Relaxed structures: amorphous SiO2/HfO2 with an oxide layer of 75% Nb and 25% Ce

Each slab has the added oxide between SiO2 below and HfO2 above. Learned potentials melted, quenched and relaxed it. DFT then relaxed only its middle, for up to 12 steps.

A slab (Ce2Hf24Nb6O115Si24), relaxed in r2SCAN:
171
Lattice="10.5 0 0 0 10.5 0 0 0 30" pbc="T T F"
O 2.996 5.014 5.171
O 5.246 6.572 5.512
O 5.366 3.873 5.572
Si 4.455 5.193 5.874
O 0.257 4.085 6.136
O 7.318 8.254 6.106
Si 1.819 4.564 6.239
O 7.016 1.911 6.311
O 10.146 8.079 6.46
Si 5.887 7.631 6.597
O 3.101 0.407 6.692
Si 5.922 2.995 6.832
O 2.465 3.141 6.76
O 4.772 8.794 6.849
O 1.563 6.036 6.902
Si 8.675 8.676 6.944
O 8.685 10.321 6.993
Si 8.118 1.306 7.345
Si 0.922 7.451 7.341
O 2.119 8.527 7.278
Si 3.167 1.871 7.44
Si 3.418 9.474 7.425
O 9.255 2.443 7.456
O 4.248 5.209 7.532
O 4.739 2.2 7.588
Si 10.026 3.853 7.589
O 6.521 4.073 7.923
O 9.201 5.213 7.989
O 6.17 6.789 7.97
Si 5.619 5.339 8.442
O 8.483 7.932 8.37
O 0.644 3.569 8.743
O 7.323 1.287 8.759
O 0.328 7.123 8.835
O 2.486 1.594 8.896
Si 9.276 6.598 8.888
O 3.622 9.763 9.028
Si 2.768 0.335 9.892
O 5.226 5.288 10.012
O 2.719 4.388 10.092
O 9.419 0.816 10.19
Si 1.242 3.693 10.229
Si 7.83 1.16 10.299
O 1.358 10.157 10.259
O 8.756 6.47 10.411
Si 4.071 4.596 10.915
O 9.704 8.896 10.938
O 7.632 2.584 11.005
O 0.347 4.823 11.035
Si 10.425 10.324 10.967
O 7.036 0.007 11.158
O 3.646 0.716 11.197
O 1.257 2.41 11.185
O 4.665 3.171 11.415
Si 8.914 7.649 11.546
O 7.442 8.066 12.035
Si 4.169 1.819 12.251
O 3.844 5.444 12.3
Si 6.83 9.519 12.433
O 0.155 0.341 12.493
O 8.393 4.848 12.749
Nb 10.152 5.172 12.72
O 9.854 7.068 12.73
O 5.281 9.221 12.837
Ce 6.879 3.252 12.864
O 5.471 1.537 13.124
Nb 1.073 1.869 13.163
O 2.952 2.236 13.236
O 0.156 3.418 13.425
O 7.622 9.981 13.769
O 1.308 5.742 13.857
Nb 3.059 6.043 13.923
O 3.21 7.907 13.855
O 8.12 2.026 13.99
Si 4.585 8.747 14.217
O 6.261 4.644 14.593
Si 7.896 0.686 14.819
O 1.102 1.233 14.942
O 5.506 7.588 14.926
O 4.201 9.958 15.191
O 3.848 5.316 15.456
O 9.323 3.844 15.693
Nb 6.161 5.995 15.763
O 9.081 0.388 15.878
O 6.686 0.717 15.964
O 1.773 4.016 16
O 7.905 6.425 16.238
Si 1.467 1.047 16.511
Hf 4.815 0.516 16.733
O 2.986 1.703 16.724
Nb 0.101 4.034 16.812
O 1.367 10.038 17.04
Hf 3.537 3.892 17.103
O 5.171 2.517 17.303
O 10.222 5.939 17.277
O 8.87 8.522 17.343
O 0.509 2.111 17.39
O 5.431 5.405 17.403
O 5.838 9.338 17.522
Hf 8.152 10.335 17.521
Si 8.838 6.895 17.578
O 2.1 4.371 18.559
O 7.732 6.455 18.736
O 9.569 0.432 18.826
O 6.856 0.724 18.937
O 4.34 0.433 18.988
O 9.986 3.957 19.022
O 2.055 7.307 18.992
Ce 0.665 9.193 19.012
O 9.913 7.291 19.113
O 4.452 4.03 19.161
Hf 5.662 2.269 19.26
O 1.636 0.591 19.364
Hf 0.783 5.77 19.368
O 4.948 7.517 19.37
Nb 5.712 9.347 19.415
Hf 0.228 1.993 19.493
Hf 5.972 5.606 19.499
O 7.028 3.684 19.593
O 7.348 8.893 20.059
Hf 3.102 0.536 20.719
Hf 3.168 4.017 20.734
Hf 8.635 4.149 20.723
Hf 3.276 7.443 20.651
Hf 8.625 7.477 20.703
O 1.948 2.449 20.777
O 2.252 9.169 20.78
O 2.074 5.712 20.95
O 4.599 2.2 21.053
O 9.641 2.409 21.112
O 4.617 5.684 21.121
O 9.948 5.7 21.07
O 7.325 5.79 21.063
O 9.982 8.939 21.081
O 4.693 9.436 21.102
O 3.443 0.507 22.803
O 8.694 0.507 22.792
O 3.445 3.985 22.801
O 8.695 3.984 22.793
O 3.457 7.495 22.798
O 8.708 7.495 22.788
O 0.725 0.497 22.998
O 5.972 0.497 22.997
O 0.725 3.991 22.999
O 5.974 3.991 22.997
O 0.735 7.494 22.989
O 5.983 7.495 22.985
Hf 4.856 2.244 23.288
Hf 10.108 2.243 23.282
Hf 4.869 5.743 23.279
Hf 10.121 5.742 23.275
Hf 4.868 9.245 23.281
Hf 10.121 9.244 23.273
Hf 2.198 0.495 24.389
Hf 7.451 0.496 24.381
Hf 2.2 3.99 24.388
Hf 7.452 3.99 24.381
Hf 2.206 7.493 24.382
Hf 7.458 7.494 24.373
O 8.753 5.742 24.744
O 8.753 9.247 24.742
O 1.051 2.243 24.811
O 3.494 2.246 24.77
O 6.303 2.245 24.81
O 8.745 2.245 24.761
O 1.061 5.747 24.806
O 3.502 5.743 24.752
O 6.313 5.748 24.802
O 1.061 9.241 24.805
O 3.502 9.246 24.753
O 6.314 9.242 24.803

A slab (Ce2Hf24Nb6O115Si24), relaxed in r2SCAN:
171
Lattice="10.5 0 0 0 10.5 0 0 0 30" pbc="T T F"
O 10.183 8.895 5.386
O 0.717 1.18 5.609
O 10.373 3.712 5.735
O 9.416 6.224 5.657
O 7.665 4.291 6.007
O 4.187 0.811 6.104
O 5.076 3.48 6.149
Si 0.645 10.102 6.081
Si 9.2 7.764 6.152
O 7.568 8.087 6.206
O 2.205 9.547 6.237
O 2.51 2.918 6.286
Si 9.216 4.729 6.311
Si 0.905 2.618 6.412
O 4.89 8.663 6.559
Si 3.995 2.358 6.678
O 5.842 6.102 6.717
Si 6.223 4.49 6.755
Si 3.746 9.859 6.778
Si 6.169 7.696 7.015
O 10.27 10.38 7.415
O 9.73 7.758 7.687
O 9.373 4.705 7.941
O 0.59 2.769 8.032
O 4.166 2.169 8.298
O 6.368 3.982 8.283
Si 9.988 9.17 8.428
O 3.679 10.112 8.398
O 6.127 0.39 8.58
O 6.428 7.874 8.638
Si 10.389 3.931 8.954
O 0.977 9.071 9.049
Si 4.596 0.791 9.061
O 8.571 9.499 9.106
Si 7.468 0.145 9.495
O 8.186 1.587 9.45
O 0.867 4.946 9.8
Si 6.076 4.234 9.883
O 5.788 5.796 10.148
Si 6.379 7.305 10.144
O 9.875 3.205 10.316
O 4.447 0.839 10.61
Si 1.322 9.075 10.637
Si 8.453 2.594 10.683
O 4.899 3.38 10.655
O 7.434 3.836 10.65
O 7.901 7.316 10.714
O 2.669 8.215 10.878
O 5.347 8.213 10.998
O 7.052 10.385 11.047
O 1.617 0.021 11.319
O 10.409 8.505 11.256
Si 0.751 5.151 11.434
Si 4.588 2.102 11.616
Si 9.207 7.509 11.678
O 2.171 5.835 11.776
O 9.892 6.021 11.752
Si 3.977 8.335 11.852
O 8.385 1.829 12.108
Si 7.164 0.761 12.425
O 3.204 1.882 12.447
Si 2.598 0.354 12.596
O 5.819 1.712 12.605
O 3.81 9.747 12.628
O 0.686 4.093 12.7
O 4.039 7.12 12.931
Si 3.152 5.777 13.061
O 8.602 7.844 13.117
O 3.99 4.433 13.262
O 6.624 4.242 13.386
O 7.446 10.348 13.678
O 1.747 0.21 13.938
Ce 7.699 5.695 13.984
O 2.226 5.819 14.445
Nb 0.755 4.251 14.629
O 9.387 3.759 14.834
Ce 5.036 3.444 14.909
O 6.734 7.567 14.929
Hf 8.442 9.072 14.869
O 10.414 9.123 14.891
O 1.627 2.828 15.079
Si 1.378 9.714 15.176
O 2.468 8.513 15.306
O 3.91 1.57 15.359
O 6.759 2.226 15.416
O 9.249 6.685 15.369
O 8.943 0.554 15.774
O 6.415 5.189 15.821
Nb 8.501 2.283 15.854
Hf 2.49 6.838 16.328
O 0.807 5.34 16.354
O 1.488 0.152 16.54
O 4.487 6.944 16.587
Nb 6.377 6.985 16.714
Nb 2.74 1.712 16.771
O 7.786 8.673 16.812
O 3.865 3.618 16.905
Nb 9.881 6.53 17.095
O 0.901 7.752 17.209
O 8.528 3.043 17.534
O 8.017 6.091 17.628
O 1.317 2.843 17.652
O 3.61 0.78 18.081
O 2.67 5.847 18.47
O 5.988 8.17 18.496
O 9.54 0.027 18.587
O 6.341 0.212 18.646
O 5.95 5.607 18.602
O 9.569 7.944 18.621
Hf 4.271 4.415 18.727
O 10.032 5.267 18.7
O 2.72 8.703 18.788
Hf 7.864 9.295 18.794
Hf 7.609 4.224 18.902
Hf 0.752 9.28 18.863
Hf 4.5 9.658 19.06
O 5.819 3.134 19.162
Nb 1.203 3.97 19.162
O 2.881 3.444 19.735
O 8.056 2.621 20.122
Hf 9.647 1.24 20.248
Hf 6.325 1.464 20.233
O 0.204 2.912 20.202
Hf 2.69 6.981 20.245
Hf 9.661 6.66 20.27
Hf 6.058 6.881 20.253
O 0.841 7.896 20.343
O 7.846 7.916 20.343
O 0.763 0.018 20.519
O 4.443 8.074 20.506
O 7.914 5.372 20.583
O 4.383 5.516 20.629
O 7.913 0.105 20.681
O 4.655 0.264 20.657
O 1.027 5.449 20.694
O 2.679 1.33 22.339
O 6.178 1.327 22.34
O 9.685 1.332 22.341
O 2.678 6.579 22.338
O 6.182 6.576 22.336
O 9.689 6.582 22.339
O 6.178 4.05 22.533
O 2.676 4.052 22.536
O 9.679 4.052 22.532
O 2.68 9.302 22.539
O 6.179 9.3 22.533
O 9.681 9.302 22.538
Hf 0.928 5.169 22.822
Hf 4.426 5.164 22.818
Hf 7.928 5.164 22.82
Hf 0.93 10.417 22.826
Hf 4.428 10.416 22.824
Hf 7.928 10.414 22.825
Hf 2.675 2.579 23.925
Hf 6.176 2.578 23.924
Hf 9.679 2.581 23.925
Hf 2.679 7.828 23.925
Hf 6.179 7.826 23.922
Hf 9.682 7.83 23.927
O 0.929 1.288 24.298
O 4.427 1.283 24.298
O 7.925 1.283 24.296
O 4.427 3.724 24.346
O 7.927 3.725 24.347
O 0.929 6.536 24.298
O 4.43 6.531 24.291
O 7.93 6.533 24.291
O 4.431 8.973 24.349
O 0.925 3.73 24.351
O 0.931 8.978 24.355
O 7.927 8.974 24.35

A slab (Ce2Hf24Nb6O115Si24), relaxed in r2SCAN:
171
Lattice="10.5 0 0 0 10.5 0 0 0 30" pbc="T T F"
O 1.71 0.561 5.327
O 2.025 3.406 5.455
O 2.77 6.049 5.717
O 9.518 6.581 5.707
O 8.828 3.955 5.766
O 4.935 7.755 5.83
O 2.35 8.626 5.835
O 10.242 9.147 5.801
Si 1.447 2 6.048
O 10.325 1.927 6.171
Si 1.227 9.735 6.171
O 7.623 1.511 6.276
Si 3.375 7.465 6.286
Si 2.111 4.739 6.431
O 7.717 8.217 6.382
Si 8.882 2.516 6.543
Si 9.522 5.212 6.55
Si 9.323 7.994 6.489
Si 6.15 8.318 6.802
O 0.576 4.932 6.929
O 5.924 9.937 6.894
Si 6.875 0.625 7.442
O 2.175 1.933 7.506
O 3.033 4.495 7.727
O 1.116 10.161 7.76
O 8.635 5.38 7.917
O 3.365 7.484 7.911
O 9.944 7.774 7.996
O 8.842 2.826 8.141
O 5.944 7.46 8.182
O 8.086 10.448 8.287
O 5.98 1.523 8.434
Si 1.67 0.915 8.658
Si 8.258 4.146 8.893
Si 4.543 7.228 9
O 6.67 3.954 9.116
Si 2.778 4.966 9.262
O 0.444 1.705 9.427
O 4.235 5.719 9.62
O 1.759 6.162 9.634
Si 9.917 8.3 9.579
O 2.874 0.747 9.739
Si 6.267 2.416 9.724
Si 7.946 10.482 9.93
O 1.922 3.756 9.989
O 9.514 4.088 10.02
O 4.46 8.428 10.051
Si 0.374 3.133 10.235
O 9.358 9.733 10.165
O 9.002 7.146 10.307
O 7.52 1.532 10.405
O 0.867 8.325 10.352
O 4.884 2.46 10.553
O 6.802 9.523 10.602
Si 3.732 1.344 11.014
Si 1.513 6.98 10.996
Si 5.32 9.204 11.174
O 4.584 0.073 11.575
O 0.279 2.826 11.816
Si 9.316 6.738 11.835
O 0.377 6.244 11.924
O 2.829 7.094 11.928
O 2.867 1.949 12.218
O 8.293 5.658 12.446
O 5.247 8.19 12.456
O 9.222 8.101 12.736
Si 3.855 7.597 13.093
Ce 1.345 2.814 13.565
O 3.105 8.781 13.883
O 9.486 3.801 14.041
O 4.252 6.372 14.104
O 6.299 4.267 14.219
Nb 8.117 4.892 14.214
Si 8.896 8.28 14.289
O 1.35 0.955 14.482
O 3.386 3.756 14.456
O 8.096 9.681 14.535
O 8.135 6.878 14.8
Nb 4.658 4.774 15.119
Hf 2.721 10.263 15.081
O 10.106 8.22 15.358
O 4.126 0.855 15.915
O 1.22 3.656 16.014
Si 7.927 10.269 16.063
O 6.846 0.923 16.204
O 8.42 4.739 16.264
O 6.002 5.942 16.357
O 4.397 8.336 16.38
O 1.26 6.558 16.639
O 1.746 9.451 16.592
O 5.348 3.507 16.668
O 9.338 0.079 16.783
O 7.477 8.829 16.817
Ce 9.462 6.877 16.923
O 3.527 5.538 17.03
Nb 6.009 7.666 17.056
Nb 5.202 1.443 17.341
Nb 1.606 4.742 17.322
Hf 2.707 7.788 17.39
Hf 6.97 4.417 17.552
Hf 0.32 10.264 17.981
O 7.628 6.551 18.196
O 10.416 5.084 18.311
O 5.763 10.402 18.396
O 0.433 1.657 18.513
O 3.778 1.733 18.535
O 10.352 8.126 18.547
O 6.625 2.538 18.552
O 5.234 7.342 18.712
O 2.554 3.998 18.857
O 2.641 9.203 18.883
O 2.719 6.749 19.206
Hf 4.14 5.239 19.285
O 6.231 4.929 19.442
O 9.861 10.243 19.809
Hf 2.774 2.405 20.237
Hf 9.987 1.767 20.288
O 8.557 3.491 20.253
Hf 10.068 4.92 20.294
Hf 6.619 6.979 20.282
O 7.631 8.707 20.268
Hf 6.237 10.254 20.28
Hf 6.46 2.964 20.498
Nb 2.977 8.23 20.501
Hf 9.951 8.348 20.53
O 0.819 3.45 20.56
O 4.407 3.676 20.565
O 7.807 1.104 20.84
O 4.697 9.011 20.791
O 4.975 1.246 20.889
O 8.408 6.25 20.889
O 0.757 6.382 20.913
O 4.633 6.388 20.933
O 1.351 1.086 20.961
O 1.317 8.892 21.036
O 2.913 2.337 22.544
O 6.413 2.345 22.549
O 9.907 2.341 22.538
O 2.921 7.586 22.54
O 6.428 7.593 22.543
O 9.912 7.587 22.535
O 2.918 5.059 22.74
O 6.417 5.065 22.746
O 9.917 5.059 22.736
O 2.92 10.31 22.732
O 6.418 10.315 22.739
O 9.915 10.314 22.728
Hf 1.166 0.926 23.017
Hf 4.668 0.929 23.03
Hf 8.166 0.933 23.023
Hf 1.167 6.172 23.021
Hf 4.668 6.177 23.029
Hf 8.17 6.18 23.025
Hf 2.914 3.588 24.132
Hf 6.415 3.595 24.136
Hf 9.913 3.589 24.128
Hf 2.919 8.84 24.122
Hf 6.423 8.842 24.128
Hf 9.918 8.841 24.118
O 1.158 2.292 24.493
O 4.661 2.295 24.506
O 8.166 2.299 24.502
O 1.167 7.544 24.488
O 4.673 7.545 24.498
O 8.178 7.549 24.5
O 1.169 9.986 24.543
O 8.171 9.992 24.55
O 1.165 4.735 24.555
O 4.662 4.738 24.56
O 8.167 4.743 24.557
O 4.668 9.986 24.552

A slab (Ce2Hf24Nb6O115Si24), relaxed in r2SCAN:
171
Lattice="10.5 0 0 0 10.5 0 0 0 30" pbc="T T F"
O 8.546 9.016 5.291
O 9.991 1.163 5.488
O 8.214 6.169 5.521
O 1.482 3.083 5.917
O 9.409 3.753 5.934
Si 9.007 10.452 6.043
O 6.736 4.058 6.117
Si 7.879 7.685 6.055
O 2.165 5.665 6.2
O 6.249 7.796 6.21
O 7.59 0.715 6.26
Si 10.462 2.546 6.277
Si 8.198 4.75 6.364
O 4.088 3.887 6.537
O 3.49 7.952 6.504
Si 2.477 4.132 6.685
O 5.176 10.099 6.726
Si 4.969 8.501 6.948
Si 2.273 7.023 7.098
O 0.841 7.789 7.147
Si 5.566 3.624 7.165
Si 6.334 0.602 7.278
O 9.816 9.944 7.368
O 5.664 2.043 7.478
O 8.616 7.689 7.492
O 10.492 2.224 7.86
Si 10.016 8.405 7.869
O 8.33 4.993 7.981
O 2.137 4.033 8.27
O 4.992 8.235 8.537
O 6.987 0.029 8.643
O 5.89 4.426 8.564
O 2.608 6.528 8.623
O 1.77 1.052 9.049
Si 7.31 4.896 9.245
Si 0.279 1.597 9.278
Si 2.237 5.139 9.438
O 10.257 8.288 9.477
O 3.176 9.68 9.912
O 9.781 0.59 10.022
Si 4.464 8.732 9.982
O 0.741 5.263 10.144
O 8.507 4.172 10.2
O 6.863 6.101 10.236
Si 7.007 10.268 10.217
Si 2.622 0.631 10.348
O 0.264 2.784 10.44
O 3.422 4.553 10.39
O 3.736 1.802 10.571
O 8.053 9.139 10.607
O 5.586 9.681 10.648
Si 10.087 4.238 10.708
Si 9.476 8.429 10.899
O 7.245 1.15 11.035
O 4.174 7.498 11.002
Si 3.94 3.269 11.274
O 9.039 6.941 11.43
O 1.598 0.576 11.59
O 5.581 3.246 11.555
Si 7.527 6.442 11.694
Ce 10.115 0.86 12.205
Si 6.554 2.09 12.165
O 10.148 9.175 12.168
O 9.935 4.303 12.33
O 6.579 7.505 12.482
O 3.128 3.395 12.635
O 7.515 5.211 12.728
Nb 4.742 7.528 12.824
O 7.907 2.664 12.9
O 4.315 9.377 12.956
O 5.789 1.132 13.207
Si 8.59 4.123 13.227
O 4.001 5.933 13.329
O 3.169 1.096 13.642
Si 4.507 0.282 13.706
O 0.484 2.11 13.753
Nb 2.187 2.704 14.177
O 1.629 7.43 14.405
O 1.852 4.577 14.525
O 8.841 4.258 14.806
O 9.221 0.225 15
Nb 2.764 6.153 14.958
O 4.547 7.662 14.964
Ce 0.076 8.853 15.246
O 8.909 7.182 15.284
O 4.728 10.383 15.287
O 1.474 10.349 15.651
O 2.855 2.35 15.898
Si 4.863 8.856 16.026
Nb 8.724 5.634 16.173
Nb 9.09 1.215 16.594
Hf 3.041 0.489 16.695
O 2.623 5.871 16.74
O 6.312 8.855 16.696
O 7.411 1.904 16.912
O 7.016 5.535 16.987
O 0.029 2.32 17.13
O 3.676 9.075 17.077
O 10.233 5.478 17.183
O 0.438 8.334 17.186
O 9.274 0.032 17.989
O 4.479 1.065 18.151
O 1.984 0.355 18.543
O 5.231 3.978 18.538
Hf 1.427 5.599 18.459
O 2.506 3.782 18.562
O 5.298 7.032 18.627
Hf 6.242 2.108 18.688
O 7.685 3.787 18.745
O 2.541 7.344 18.748
O 7.829 7.277 18.654
Hf 6.424 8.78 18.679
Hf 1.077 2.366 18.886
Nb 6.483 5.457 18.91
O 6.945 0.23 18.971
Hf 1.146 8.82 18.966
O 0.175 4.167 19.445
O 0.237 6.912 19.523
Hf 3.699 0.42 20.042
O 4.855 9.175 19.954
Hf 8.682 0.256 20.065
O 10.036 1.81 20.051
Hf 3.834 3.845 20.143
Hf 8.954 3.617 20.228
Hf 3.884 7.284 20.164
Hf 9.008 7.431 20.232
O 10.08 9.243 20.168
O 4.935 2.065 20.38
O 2.528 5.525 20.547
O 5.138 5.496 20.471
O 7.875 5.547 20.545
O 7.601 2.046 20.608
O 2.372 2.074 20.571
O 7.603 8.968 20.627
O 2.438 9.121 20.624
O 3.576 0.295 22.267
O 8.828 0.297 22.276
O 3.575 3.799 22.269
O 8.825 3.8 22.276
O 3.577 7.297 22.267
O 8.828 7.296 22.274
O 1.048 0.302 22.466
O 6.301 0.304 22.466
O 1.047 3.802 22.464
O 6.3 3.803 22.467
O 1.05 7.301 22.466
O 6.301 7.303 22.468
Hf 2.163 2.053 22.751
Hf 7.415 2.053 22.758
Hf 2.164 5.552 22.752
Hf 7.415 5.553 22.76
Hf 2.165 9.052 22.752
Hf 7.416 9.053 22.759
Hf 4.827 0.301 23.852
Hf 10.08 0.301 23.859
Hf 4.828 3.801 23.853
Hf 10.08 3.801 23.858
Hf 4.828 7.302 23.854
Hf 10.08 7.301 23.858
O 3.533 2.05 24.222
O 8.784 2.053 24.231
O 3.535 5.553 24.223
O 8.785 5.553 24.234
O 3.534 9.049 24.225
O 8.786 9.049 24.233
O 0.726 2.053 24.28
O 5.974 2.052 24.28
O 0.728 5.551 24.278
O 5.975 5.551 24.281
O 0.727 9.053 24.279
O 5.974 9.054 24.28

A slab (Ce2Hf24Nb6O115Si24), relaxed in r2SCAN:
171
Lattice="10.5 0 0 0 10.5 0 0 0 30" pbc="T T F"
O 1.194 2.421 5.314
O 9.444 0.815 5.674
O 3.773 2.955 5.739
O 1.853 4.984 5.697
O 1.628 7.661 5.792
O 5.391 8.342 5.948
Si 2.246 3.444 6.032
O 3.962 6.274 6.018
O 7.312 9.922 5.973
O 5.031 0.62 6.088
Si 0.433 1.247 6.136
O 1.341 10.381 6.093
O 9.752 8.802 6.263
Si 2.404 6.354 6.387
O 6.418 5.698 6.519
Si 0.856 8.887 6.53
Si 8.786 10.09 6.526
Si 4.861 2.137 6.646
Si 5.823 9.786 6.562
O 6.269 3.005 6.659
Si 5.295 6.881 6.662
Si 6.443 4.4 7.511
O 0.125 1.775 7.639
O 2.088 3.343 7.631
O 2.34 6.485 8.016
O 1.108 8.76 8.128
O 8.699 10.322 8.141
O 4.353 1.982 8.198
O 5.719 9.681 8.191
O 5.27 7.155 8.264
O 5.158 4.375 8.507
O 7.704 4.504 8.542
Si 0.986 2.712 8.62
Si 1.553 7.498 9.03
Si 5.941 8.342 9.119
Si 4.394 3.227 9.308
O 0.121 3.906 9.267
O 7.534 8.256 9.348
Si 8.94 4.056 9.544
O 1.588 1.559 9.603
Si 8.37 9.637 9.583
O 2.988 3.77 9.969
O 0.499 6.756 9.997
O 2.688 8.126 10.019
O 8.448 2.631 10.066
O 7.519 0.24 10.441
O 5.216 8.585 10.518
O 9.613 9.229 10.53
O 5.282 3.168 10.716
O 9.048 5.18 10.683
O 3.569 0.102 10.79
Si 3.708 8.976 10.924
Si 2.163 0.922 10.978
Si 8.228 1.499 11.181
Si 10.446 5.821 11.224
Si 2.385 3.77 11.51
O 1.3 10.175 11.516
O 1.123 4.735 11.611
O 5.188 5.912 11.629
O 9.661 1.031 11.741
Si 10.211 10.005 11.846
O 2.194 2.232 11.936
Si 5.134 4.301 11.878
O 7.419 2.036 12.446
O 3.578 4.346 12.483
O 3.593 8.361 12.465
O 10.053 6.493 12.624
O 6.071 4.075 13.137
Nb 4.232 6.665 13.179
O 10.179 9.349 13.276
Si 7.381 3.225 13.54
O 8.658 4.16 13.662
O 2.542 0.43 13.913
Ce 1.792 9.318 14.201
O 2.741 6.307 14.276
Nb 9.53 5.849 14.412
O 5.471 6.833 14.396
O 6.899 2.466 14.919
O 0.229 7.26 15.156
O 8.9 0.622 15.348
O 7.979 6.308 15.291
O 6.352 10.356 15.262
O 0.221 4.809 15.367
O 3.897 9 15.451
Si 7.366 1.047 15.597
Nb 1.686 6.128 15.91
O 4.92 4.639 16.084
O 1.022 10.128 16.229
Hf 6.284 6.043 16.366
Nb 5.068 9.648 16.554
Nb 9.768 10.037 16.662
O 4.465 1.15 16.891
O 2.2 7.558 16.942
Hf 5.551 3.021 17.033
O 6.139 8.077 16.975
O 7.174 1.464 17.139
O 7.19 4.389 17.132
O 2.223 4.817 17.125
O 8.867 8.512 17.117
O 9.583 0.301 18.347
Ce 2.677 1.11 18.362
O 4.062 9.505 18.351
O 3.948 3.221 18.463
O 6.357 6.272 18.639
Hf 7.644 7.988 18.725
O 1.386 2.935 18.795
O 3.686 6.256 18.813
O 8.861 6.302 18.755
O 1.481 9.798 18.834
O 8.968 2.928 18.861
O 6.768 9.92 18.87
O 6.392 2.865 18.968
O 1.191 6.289 18.961
Hf 2.505 8.002 18.999
Hf 7.817 4.603 19.132
Nb 2.463 4.66 19.078
Hf 7.792 1.254 19.172
O 4.013 1.051 20.103
O 9.224 8.405 20.052
Hf 5.218 9.802 20.232
Hf 10.43 2.866 20.302
Hf 5.091 6.355 20.294
Hf 10.233 6.501 20.294
Hf 0.025 10.009 20.291
Hf 4.99 2.851 20.374
O 3.969 8.152 20.483
O 9.197 1.094 20.649
O 3.88 4.567 20.569
O 9.299 4.671 20.61
O 6.503 8.024 20.631
O 1.255 1.169 20.729
O 1.315 4.551 20.725
O 6.47 4.672 20.747
O 1.208 8.13 20.741
O 6.445 1.125 20.788
O 0.101 2.878 22.404
O 5.351 2.877 22.406
O 0.099 6.38 22.403
O 5.349 6.379 22.405
O 0.1 9.88 22.403
O 5.349 9.877 22.403
O 2.628 2.871 22.601
O 7.878 2.872 22.601
O 2.628 6.369 22.6
O 7.878 6.37 22.602
O 2.628 9.871 22.6
O 7.878 9.871 22.6
Hf 1.515 1.121 22.889
Hf 6.765 1.12 22.888
Hf 1.515 4.621 22.888
Hf 6.765 4.622 22.89
Hf 1.516 8.121 22.887
Hf 6.765 8.121 22.889
Hf 4.101 2.87 23.99
Hf 9.352 2.871 23.99
Hf 4.1 6.37 23.989
Hf 9.352 6.371 23.988
Hf 4.101 9.869 23.988
Hf 9.351 9.871 23.989
O 0.147 1.126 24.362
O 2.956 1.12 24.415
O 5.397 1.122 24.361
O 8.206 1.121 24.413
O 0.147 4.626 24.359
O 2.955 4.619 24.415
O 5.396 4.625 24.361
O 8.206 4.621 24.417
O 0.147 8.126 24.359
O 2.956 8.119 24.413
O 5.396 8.125 24.362
O 8.207 8.121 24.414
